Relaxed structures from a DFT study of Bi on Si's site next to interstitial Si in Si (Fd-3m)

They can include metastable forms, forms that only their symmetry keeps from distorting, and reference structures, such as a clean host or a free molecule. Many lattices were held, and may come from another functional. Learned potentials proposed many of the starting structures, and made any amorphous part.

A supercell with the defect (1 Bi and 216 Si atoms, charge +1), relaxed in r2SCAN:
217
Lattice="16.3327 0 0 0 0 16.3327 0 -16.3327 0" pbc="T T T"
Si 0.684 -15.651 0.695
Si 11.551 -15.655 0.698
Si 6.15 -15.647 0.708
Si 3.408 -12.923 0.693
Si 8.847 -12.924 0.683
Si 14.289 -12.924 0.693
Si 0.684 -10.193 0.702
Si 6.126 -10.205 0.682
Si 11.568 -10.203 0.68
Si 3.406 -7.484 0.684
Si 8.848 -7.485 0.681
Si 14.287 -7.49 0.69
Si 0.68 -4.773 0.694
Si 6.128 -4.765 0.683
Si 11.564 -4.767 0.682
Si 3.414 -2.042 0.694
Si 8.847 -2.046 0.683
Si 14.288 -2.046 0.687
Si 4.768 -14.29 2.049
Si 10.199 -14.286 2.048
Si 15.65 -14.289 2.047
Si 2.044 -11.565 2.049
Si 7.486 -11.565 2.042
Si 12.926 -11.56 2.042
Si 4.767 -8.845 2.042
Si 10.207 -8.844 2.041
Si 15.65 -8.847 2.049
Si 2.045 -6.127 2.046
Si 7.488 -6.126 2.041
Si 12.927 -6.124 2.042
Si 4.77 -3.407 2.046
Si 10.205 -3.406 2.039
Si 15.651 -3.407 2.045
Si 2.045 -0.684 2.049
Si 7.493 -0.683 2.049
Si 12.926 -0.681 2.044
Si 3.405 -15.654 3.406
Si 14.286 -15.651 3.403
Si 8.837 -15.65 3.394
Si 0.68 -12.929 3.404
Si 6.126 -12.925 3.404
Si 11.567 -12.923 3.398
Si 3.406 -10.205 3.403
Si 8.847 -10.206 3.402
Si 14.287 -10.209 3.405
Si 0.68 -7.491 3.391
Si 6.126 -7.486 3.402
Si 11.567 -7.487 3.403
Si 3.407 -4.765 3.403
Si 8.847 -4.767 3.402
Si 14.286 -4.768 3.4
Si 0.679 -2.046 3.404
Si 6.125 -2.047 3.404
Si 11.559 -2.045 3.396
Si 15.646 -6.148 4.74
Si 10.18 -0.684 4.735
Si 2.045 -14.289 4.76
Si 7.491 -14.287 4.756
Si 12.922 -14.286 4.753
Si 4.768 -11.563 4.761
Si 10.206 -11.567 4.761
Si 15.65 -11.57 4.761
Si 12.926 -8.85 4.761
Si 2.045 -8.839 4.751
Si 7.487 -8.845 4.762
Si 4.765 -6.126 4.763
Si 10.208 -6.126 4.762
Si 2.038 -3.411 4.759
Si 7.485 -3.407 4.758
Si 12.921 -3.405 4.751
Si 4.763 -0.684 4.766
Si 15.643 -0.688 4.756
Si 0.672 -15.651 6.109
Si 6.139 -15.656 6.109
Si 11.511 -15.636 6.069
Si 3.405 -12.925 6.117
Si 8.842 -12.923 6.122
Si 14.285 -12.932 6.121
Si 0.677 -10.19 6.102
Si 6.125 -10.205 6.124
Si 11.567 -10.211 6.123
Si 3.405 -7.491 6.119
Si 8.848 -7.487 6.122
Si 14.288 -7.493 6.116
Si 0.679 -4.804 6.085
Si 6.128 -4.767 6.119
Si 11.567 -4.764 6.122
Si 3.4 -2.055 6.127
Si 8.838 -2.044 6.115
Si 14.264 -2.033 6.111
Si 15.614 -3.454 7.427
Si 12.866 -0.645 7.421
Si 4.795 -14.28 7.456
Si 10.197 -14.285 7.477
Si 15.662 -14.288 7.475
Si 7.487 -11.562 7.481
Si 12.93 -11.571 7.485
Si 2.051 -11.53 7.451
Si 10.207 -8.851 7.481
Si 4.77 -8.843 7.481
Si 15.651 -8.847 7.479
Si 2.043 -6.135 7.472
Si 7.487 -6.126 7.481
Si 12.922 -6.141 7.475
Si 4.772 -3.408 7.483
Si 10.194 -3.404 7.473
Si 2.05 -0.652 7.471
Si 7.487 -0.681 7.482
Si 0.758 -2.177 8.716
Si 3.46 -15.658 8.812
Si 8.845 -15.65 8.842
Si 14.217 -15.598 8.788
Si 0.674 -12.872 8.795
Si 6.135 -12.926 8.846
Si 11.563 -12.929 8.842
Si 3.411 -10.201 8.845
Si 8.85 -10.211 8.844
Si 14.287 -10.205 8.843
Si 0.687 -7.495 8.837
Si 6.139 -7.496 8.844
Si 11.562 -7.492 8.843
Si 3.439 -4.807 8.828
Si 8.844 -4.767 8.842
Si 14.291 -4.801 8.836
Si 6.129 -2.046 8.844
Si 11.549 -2.03 8.816
Si 14.812 -1.448 9.377
Si 2.225 -14.101 10.033
Si 7.492 -14.289 10.206
Si 12.914 -14.278 10.225
Si 10.206 -11.569 10.205
Si 15.656 -11.553 10.211
Si 4.8 -11.537 10.203
Si 2.049 -8.845 10.204
Si 7.5 -8.847 10.204
Si 12.925 -8.846 10.206
Si 15.651 -6.154 10.2
Si 4.787 -6.145 10.211
Si 10.192 -6.139 10.199
Si 2.091 -3.455 10.227
Si 7.489 -3.406 10.206
Si 12.889 -3.439 10.153
Si 4.781 -0.683 10.217
Si 10.199 -0.686 10.199
Si 0.188 -1.741 11.09
Si 6.138 -15.65 11.573
Si 11.547 -15.645 11.563
Bi 0.657 -15.537 11.569
Si 3.46 -12.878 11.59
Si 8.846 -12.926 11.569
Si 14.236 -12.864 11.566
Si 0.682 -10.194 11.571
Si 6.146 -10.191 11.574
Si 11.544 -10.187 11.565
Si 3.414 -7.494 11.569
Si 8.839 -7.485 11.569
Si 14.284 -7.492 11.573
Si 0.689 -4.817 11.567
Si 6.137 -4.773 11.568
Si 11.542 -4.786 11.56
Si 3.442 -2.059 11.586
Si 8.846 -2.044 11.568
Si 14.153 -2.149 11.653
Si 4.786 -14.289 12.937
Si 10.2 -14.284 12.935
Si 2.043 -11.551 12.931
Si 7.493 -11.562 12.932
Si 12.892 -11.525 12.942
Si 4.773 -8.846 12.934
Si 10.196 -8.835 12.931
Si 15.65 -8.844 12.935
Si 2.057 -6.147 12.942
Si 7.49 -6.125 12.932
Si 12.921 -6.128 12.924
Si 4.791 -3.419 12.941
Si 10.206 -3.408 12.924
Si 7.492 -0.683 12.934
Si 12.906 -0.639 12.949
Si 15.687 -3.442 12.965
Si 15.468 -14.086 13.126
Si 2.2 -0.741 13.091
Si 8.847 -15.652 14.296
Si 6.136 -12.922 14.297
Si 11.56 -12.924 14.295
Si 3.41 -10.204 14.299
Si 8.848 -10.202 14.294
Si 14.289 -10.199 14.3
Si 0.681 -7.493 14.301
Si 6.129 -7.483 14.295
Si 11.567 -7.487 14.29
Si 3.408 -4.768 14.296
Si 8.849 -4.764 14.294
Si 14.275 -4.792 14.316
Si 0.7 -2.057 14.337
Si 11.566 -2.051 14.293
Si 6.137 -2.043 14.301
Si 14.253 -15.653 14.357
Si 3.487 -15.63 14.376
Si 0.703 -12.874 14.352
Si 2.05 -14.289 15.675
Si 7.492 -14.289 15.658
Si 12.898 -14.277 15.689
Si 4.768 -11.569 15.656
Si 10.205 -11.562 15.656
Si 15.648 -11.536 15.688
Si 2.046 -8.847 15.661
Si 7.487 -8.845 15.654
Si 12.928 -8.84 15.656
Si 4.769 -6.126 15.656
Si 10.209 -6.126 15.651
Si 15.657 -6.137 15.667
Si 2.057 -3.421 15.682
Si 7.492 -3.407 15.656
Si 12.929 -3.405 15.658
Si 4.814 -0.685 15.702
Si 10.207 -0.681 15.654
Si 15.661 -0.683 15.671
